Relaxed structures from a DFT study of an O vacancy near the interface of amorphous HfO2 on amorphous In3GaZn2O8

They can include metastable forms and reference structures, such as a clean host or a free molecule. Learned potentials proposed many of the starting structures, and made any amorphous part.

A periodic cell (Ga20Hf80In60O319Zn40, charge +2), relaxed in HSE06:
519
Lattice="11 11 0 -11 11 0 0 0 26.6804" pbc="T T T"
O 4.331 5.776 0.321
In 1.713 9.245 0.269
O 4.339 16.787 0.329
In 1.713 20.251 0.278
O -5.948 11.023 0.534
O 5.047 11.017 0.525
O -7.524 8.294 0.724
O 3.477 8.289 0.713
Ga 0.827 15.076 0.746
Ga 0.83 4.077 0.757
O -0.494 5.395 0.913
O -0.496 16.395 0.91
In -1.361 1.819 0.958
In -1.359 12.826 0.958
O 0.405 7.786 1.114
Zn -5.93 12.89 1.1
Zn 5.074 12.877 1.103
O 0.403 18.788 1.118
O -3.977 5.31 1.434
Zn -4.099 7.4 1.43
Zn 6.905 7.408 1.426
O -3.971 16.314 1.429
O -3.569 9.676 1.475
O 7.431 9.669 1.472
O -2.144 7.359 1.571
O -2.141 18.361 1.569
In -1.389 9.403 1.797
In -1.374 20.395 1.801
O 0.598 2.591 1.912
O 0.698 10.216 1.901
In 1.904 11.944 1.931
O 0.599 13.587 1.906
O 0.713 21.206 1.926
O 1.936 5.062 1.979
In -6.154 9.523 1.973
In 4.843 9.523 1.968
In -9.105 11.941 1.964
O 1.938 16.064 1.958
In 3.658 6.523 2.104
In 3.665 17.527 2.111
In -2.106 5.276 2.345
Zn -3.783 11.412 2.316
Zn 7.219 11.397 2.325
In -2.103 16.275 2.35
Ga 0.732 6.464 2.4
O -7.441 13.157 2.428
O 3.565 13.151 2.434
Zn -5.058 15.135 2.45
Ga 0.735 17.462 2.399
O -1.764 11.416 2.487
O 9.243 11.406 2.484
O -4.564 13.283 2.523
O 6.45 13.278 2.506
Zn 5.938 15.125 2.452
O -1.825 3.216 2.775
O -5.621 7.631 2.771
O 5.372 7.629 2.755
O -1.827 14.213 2.771
O 3.108 10.413 2.929
O -7.886 10.409 2.958
Zn 3.023 3.818 3.283
O 2.116 7.366 3.262
Zn 3.019 14.82 3.259
O 2.124 18.35 3.271
O 4.602 5.04 3.444
O 4.605 16.038 3.449
O -5.227 10.701 3.564
O 5.761 10.705 3.564
O -0.501 5.962 3.657
In 1.526 9.256 3.706
O -0.507 16.978 3.653
In 1.556 20.235 3.748
Zn -6.768 11.866 3.834
O -0.75 9.101 3.889
Zn 4.203 11.849 3.855
O -0.722 20.102 3.905
In -0.005 3.383 3.998
Zn -3.23 13.442 3.973
Zn 7.775 13.429 3.957
In 0 14.352 4.002
O -3.096 5.634 4.239
O -3.105 16.63 4.239
O 0.655 1.308 4.313
O 0.654 12.284 4.319
In -1.066 11.122 4.531
In 9.955 11.121 4.528
In -5.237 6.575 4.669
In 5.755 6.584 4.657
In -1.77 7.389 4.672
In -1.772 18.392 4.669
O 1.85 3.969 4.782
O 1.851 14.98 4.754
O -3.732 8.09 4.904
O 7.268 8.098 4.859
O 8.016 11.665 4.932
O -2.999 11.68 4.953
In -4.376 9.935 5.339
In 6.621 9.93 5.334
O -7.531 12.337 5.486
O 3.463 12.308 5.523
O -1.201 14.671 5.643
O -1.193 3.686 5.658
O 3.816 6.905 5.684
O -3.941 14.102 5.68
O 7.079 14.075 5.67
O 3.849 17.877 5.743
Ga -2.905 4.646 5.843
O -9.139 9.176 5.812
O 1.84 9.293 5.758
Ga -2.911 15.658 5.848
In 2.587 5.266 6.224
In 2.612 16.221 6.224
O -4.685 5.466 6.332
O 4.733 9.698 6.345
In 1.518 12.121 6.263
In -9.476 12.218 6.25
O -4.69 16.52 6.346
O -6.268 9.706 6.356
O -1.09 7.91 6.55
Ga 3.341 8.462 6.534
O -0.358 11.019 6.54
O 10.681 11.035 6.542
Ga -7.613 8.428 6.604
O -1.126 18.924 6.554
Zn 5.508 14.558 6.848
Ga -6.75 11.422 6.886
Ga 4.248 11.393 6.926
In 7.639 12.416 6.93
Zn -5.499 14.61 6.872
Zn 0.311 9.166 6.987
In -3.394 12.44 6.954
Zn 0.293 20.163 6.972
O -3.579 10.377 7.22
O 7.465 10.354 7.199
O 5.581 12.539 7.409
O -5.45 12.587 7.407
O -2.194 16.301 7.449
O 3.821 4.259 7.495
O -2.211 5.315 7.46
O 1.012 5.508 7.498
O 3.828 15.183 7.487
O 1.018 16.49 7.47
In -0.446 3.98 7.682
In -0.443 14.952 7.666
O 0.84 2.28 7.938
Ga -1.843 7.05 7.943
O -8.28 11.332 7.873
O 2.728 11.281 7.934
O 0.839 13.236 7.935
Ga -1.87 18.035 7.936
O -1.93 2.281 8.087
Zn -4.532 5.986 8.144
O -1.938 13.303 8.082
Zn -4.634 17.068 8.156
O 2.815 8.098 8.275
O -8.027 8.081 8.418
In -0.719 11.569 8.57
In 10.321 11.554 8.583
O -3.452 7.556 8.736
O 7.535 7.561 8.748
O 6.358 15.005 8.798
O -4.667 15.098 8.812
O 0.464 9.757 8.887
O 0.53 20.72 8.877
Zn 1.462 6.71 8.992
Zn 1.4 17.641 8.991
In -3.984 9.654 9.089
In 7.081 9.696 9.099
O -0.587 7.018 9.3
O -0.611 17.995 9.277
Zn -5.605 12.344 9.421
Zn 5.446 12.293 9.419
Zn 2.135 12.916 9.366
Zn -8.903 13.026 9.399
In 4.308 4.479 9.529
In 2.604 9.785 9.535
In -8.364 9.919 9.471
In 4.341 15.397 9.522
O -6.028 10.41 9.581
O 5.02 10.356 9.587
O -5.677 6.346 9.735
O -1.984 10.046 9.75
O 9.098 10.021 9.749
In -2.97 3.296 9.756
O -0.975 4.226 9.807
O 5.268 6.436 9.806
O 7.307 12.145 9.778
O -3.74 12.279 9.751
In -2.988 14.365 9.766
O -0.967 15.224 9.796
O 3.998 13.404 9.91
O -7.03 13.486 9.918
O 2.692 16.592 10.202
O 2.658 5.646 10.282
Ga -0.517 8.791 10.271
Ga -0.464 19.758 10.267
O -0.554 1.198 10.522
O -0.597 12.202 10.522
In -7.253 7.327 10.625
O -8.7 11.501 10.742
O 1.302 18.861 10.738
Ga -1.219 5.901 10.775
O 1.33 8.031 10.752
O 2.311 11.429 10.779
Ga -1.195 16.884 10.794
In -4.034 7.034 10.998
In 7.018 7.059 10.966
In 3.765 7.206 11.063
O -4.43 9.045 11.122
O 1.627 2.994 11.209
O -3.006 5.266 11.154
O 6.73 9.096 11.169
O 1.652 13.932 11.212
O -2.996 16.263 11.178
O -1.863 7.657 11.325
In 8.583 11.545 11.304
In -2.504 11.592 11.255
O -1.815 18.639 11.332
O -7.497 9.133 11.503
Ga 5.196 10.095 11.518
In -0.4 3.024 11.606
O 3.573 9.144 11.561
Ga -5.891 10.121 11.551
In -0.387 14.023 11.6
O -2.497 2.691 11.767
Zn 0.707 11.351 11.793
O -2.473 13.705 11.796
Zn -10.232 11.369 11.89
In 3.547 12.895 11.946
In -7.476 12.926 11.959
O -0.235 9.674 12.088
O 4.033 15.026 12.12
In 2.052 15.787 12.077
O -0.155 20.647 12.066
O 3.995 4.046 12.177
In 2.015 4.793 12.153
O -0.131 5.274 12.177
O -5.624 11.88 12.235
O -0.11 16.192 12.171
O 5.427 11.866 12.251
O -5.766 6.8 12.436
O 5.361 6.721 12.504
In 1.299 8.361 12.827
In 1.352 19.263 12.78
Zn -2.926 4.225 12.883
Zn -2.913 15.229 12.935
O -3.002 10.673 13.001
O -0.259 1.484 13.149
In -1.932 8.791 13.074
In -1.834 19.757 13.096
O 8.202 10.778 13.187
O -0.149 12.446 13.176
Ga 4.943 16.151 13.2
Ga 4.995 5.073 13.264
O 2.482 6.611 13.291
O 2.25 17.423 13.44
O 5.296 9.748 13.536
O -5.845 9.851 13.65
O -8.492 11.975 13.555
O 2.753 11.957 13.684
O 6.407 15.218 13.743
O -4.585 15.094 13.81
O -0.324 7.563 13.931
Zn -5.221 8.02 13.922
O -0.305 18.497 13.909
O 1.132 3.89 13.984
O -3.344 7.714 14.05
Zn 5.903 7.953 13.963
O 1.272 14.848 13.966
O -3.244 18.684 14.06
Hf -4.664 11.402 14.194
Hf 6.236 11.4 14.2
Zn 3.504 10.259 14.254
Zn -7.67 10.365 14.323
O -1.783 4.605 14.406
Hf -0.024 5.608 14.362
O -1.703 15.572 14.409
Hf 0.096 16.589 14.38
Hf 1.043 1.958 14.705
Zn 9.563 11.616 14.681
Hf 1.197 12.978 14.651
O 2.23 19.752 14.655
O 2.268 8.864 14.758
Zn -1.185 11.706 14.767
O 4.313 5.288 14.996
O 4.34 16.329 14.971
O -5.801 12.928 15.09
O 5.312 13.02 15.091
Hf 3.122 6.962 15.333
O -10.639 10.891 15.383
O 0.55 10.898 15.413
O -2.93 11.446 15.373
Hf 3.076 17.956 15.376
Zn -2.706 6.774 15.55
O 4.888 7.929 15.628
O 7.741 11.259 15.595
Zn -2.656 17.747 15.578
O -0.751 2.306 15.656
O -6.148 7.963 15.658
O -0.515 13.401 15.707
Hf 5.881 14.996 15.695
O 1.481 5.901 15.844
Hf -5.18 14.896 15.773
O 4.991 10.684 15.907
O 1.529 16.766 15.967
O -1.001 5.964 16.242
O -5.159 10.759 16.165
O -8.632 13.331 16.224
O -7.923 10.723 16.276
O 2.464 13.158 16.292
O -4.039 16.464 16.341
O -0.956 16.965 16.251
Hf -1.734 3.893 16.427
O -3.989 5.485 16.378
O -3.507 13.815 16.376
O 7.513 13.842 16.379
Hf -1.723 14.876 16.405
Hf 1.092 9.531 16.731
Hf -9.666 9.738 16.667
Hf -6.683 12.205 16.83
Hf 4.348 12.451 16.824
O 7.592 7.977 17.038
O -3.386 7.953 17.064
Hf 5.722 8.981 17.148
Hf -5.235 8.923 17.166
O 2.422 7.896 17.252
Hf -3.226 11.93 17.299
O -6.418 14.396 17.303
O 4.708 14.457 17.262
O 2.411 18.835 17.257
O -0.312 8.242 17.373
Hf 7.829 12.053 17.422
O -0.261 19.317 17.391
O 0.147 4.112 17.559
O -1.502 10.673 17.625
O 0.072 15.092 17.634
Hf 0.596 6.329 17.657
O 9.446 10.746 17.727
Hf 0.619 17.458 17.688
Hf 2.058 3.309 17.898
Hf 1.929 14.332 17.889
O -2.353 4.682 18.219
O 5.924 12.317 18.229
O -2.396 15.671 18.187
O -1.703 2.144 18.291
Hf -3.902 6.039 18.35
O -5.062 12.292 18.301
O -1.785 13.06 18.267
Hf -3.922 17.053 18.295
Hf -2.009 19.857 18.329
O -5.708 7.398 18.425
O 5.252 7.483 18.361
Hf -2.057 8.847 18.393
O 7.124 10.092 18.415
O 1.342 10.644 18.36
O -6.516 9.898 18.514
O 4.38 9.966 18.466
O -3.789 10.052 18.51
O -9.723 10.689 18.469
O 2.151 5.206 18.694
O -7.628 12.875 18.672
O 3.383 13.024 18.703
O 2.158 16.139 18.747
O 0.924 2.163 19.138
O 0.913 13.095 19.093
Hf -0.522 11.577 19.211
O -5.079 15.852 19.225
Hf -0.488 0.587 19.258
O 5.968 15.845 19.318
Hf -7.377 8.15 19.423
Hf 3.558 8.197 19.38
Hf -5.759 14.022 19.432
Hf -1.015 14.689 19.447
Hf -0.923 3.708 19.461
O -0.328 5.876 19.516
O -2.664 7.208 19.52
Hf 5.236 14.047 19.46
O -0.334 16.887 19.513
O -2.674 18.223 19.472
O 1.47 7.754 19.75
O 1.501 18.712 19.746
O -0.981 9.53 19.979
Hf -5.131 10.699 20.023
Hf 5.859 10.687 20.011
O -0.994 20.496 19.995
Hf -8.498 11.685 20.095
Hf 2.514 11.704 20.051
O -4.177 13.511 20.502
O 6.83 13.451 20.47
Hf 1.527 5.81 20.645
O 3.608 6.594 20.632
O -1.147 1.967 20.727
O -2.288 4.51 20.736
O -8.293 9.718 20.738
O 2.703 9.736 20.734
O -6.48 12.045 20.726
O 4.517 12.041 20.696
O -1.168 12.936 20.694
O -2.328 15.541 20.716
Hf 1.515 16.775 20.653
O 3.62 17.555 20.669
O -5.948 9.03 20.902
O 5.043 9.04 20.857
O -10.354 11.193 21.014
O 0.656 11.2 20.95
O 0.461 14.984 21.015
O 0.502 4.021 21.05
O -6.704 14.71 21.13
Hf -1.718 17.375 21.13
Hf -1.707 6.349 21.177
Hf 0.697 9.1 21.205
O 4.33 14.698 21.171
Hf 0.695 20.078 21.19
O 7.317 10.62 21.318
O -3.695 10.631 21.363
O -8.69 12.937 21.717
O 2.308 12.931 21.687
O 0.103 6.997 21.881
O 0.096 17.988 21.88
Hf -3.525 14.524 22.023
Hf 7.475 14.492 21.992
Hf 0.337 2.164 22.099
O -2.961 7.625 22.11
Hf 0.323 13.149 22.07
O -2.965 18.635 22.092
Hf 4.382 5.514 22.214
Hf 4.388 16.507 22.261
O -4.589 5.217 22.396
O -4.604 16.239 22.38
O 2.26 5.667 22.532
O 2.244 16.632 22.545
Hf 3.896 9.146 22.593
Hf -7.109 9.154 22.612
Hf -2.808 9.544 22.674
Hf 8.211 9.55 22.652
Hf -6.844 13.166 22.656
Hf 4.151 13.15 22.66
O 1.958 8.582 22.819
O -0.788 9.421 22.784
O 1.958 19.568 22.82
O -0.777 20.412 22.793
O -2.141 5.38 23.082
O 4.221 11.037 23.105
O -6.802 11.051 23.123
O -2.16 16.367 23.066
O 4.801 7.39 23.248
O 6.191 13.354 23.237
O -2.121 2.642 23.278
O -6.209 7.387 23.272
O -4.809 13.374 23.256
O -2.11 13.629 23.275
O 4.035 4.068 23.62
O 4.032 15.046 23.647
O 0.604 0.692 23.729
O 0.595 11.682 23.704
O 0.422 3.261 23.827
Hf -3.738 6.598 23.814
Hf 1.349 6.884 23.837
O 0.424 14.252 23.802
Hf -3.742 17.611 23.801
Hf 1.346 17.877 23.833
O -2.386 10.927 24.245
O 8.623 10.937 24.229
O -3.729 8.659 24.271
O 7.284 8.672 24.251
O 3.201 12.814 24.546
Hf -1.283 15.222 24.543
Hf -1.287 4.222 24.56
O -7.783 12.848 24.567
Hf -0.491 10.258 24.688
Hf -3.464 12.715 24.68
Hf 7.534 12.712 24.677
Hf -0.488 21.258 24.691
O -7.249 9.218 24.848
O 3.75 9.208 24.834
O -0.069 5.924 24.907
O -4.864 11.21 24.944
O 6.137 11.207 24.94
O -0.07 16.919 24.903
O -5.25 5.815 25.002
O 5.755 5.821 24.997
O 2.813 6.321 25.038
O 2.813 17.321 25.044
O 0.59 8.519 25.236
Hf 1.168 12.908 25.249
O 0.592 19.517 25.243
Hf 1.172 1.908 25.276
Hf -6.872 11.135 25.272
Hf 4.13 11.118 25.264
O -2.971 3.519 25.486
O -2.586 6.254 25.486
O -2.967 14.528 25.473
O -2.587 17.273 25.473
Hf 3.851 4.341 25.595
Hf -6.51 7.411 25.603
Hf 4.491 7.403 25.599
Hf 3.847 15.352 25.614
Hf -3.706 9.909 26.087
Hf 7.3 9.906 26.081
O -0.145 0.57 26.2
O -0.412 3.124 26.21
O -1.703 9.161 26.214
O -0.147 11.578 26.182
O -0.409 14.126 26.197
O -1.7 20.164 26.212
O 2.158 3.531 26.274
Zn -4.248 4.695 26.312
O 2.159 14.514 26.27
Zn -4.242 15.705 26.305
Hf -0.975 7.121 26.365
O -5.729 14.193 26.392
O 5.26 14.193 26.404
Hf -0.975 18.121 26.362
O 6.054 8.308 26.547
O -8.616 11.308 26.515
O 2.382 11.296 26.505
O -4.951 8.31 26.562
O -3.04 11.977 26.626
O 7.962 11.968 26.619
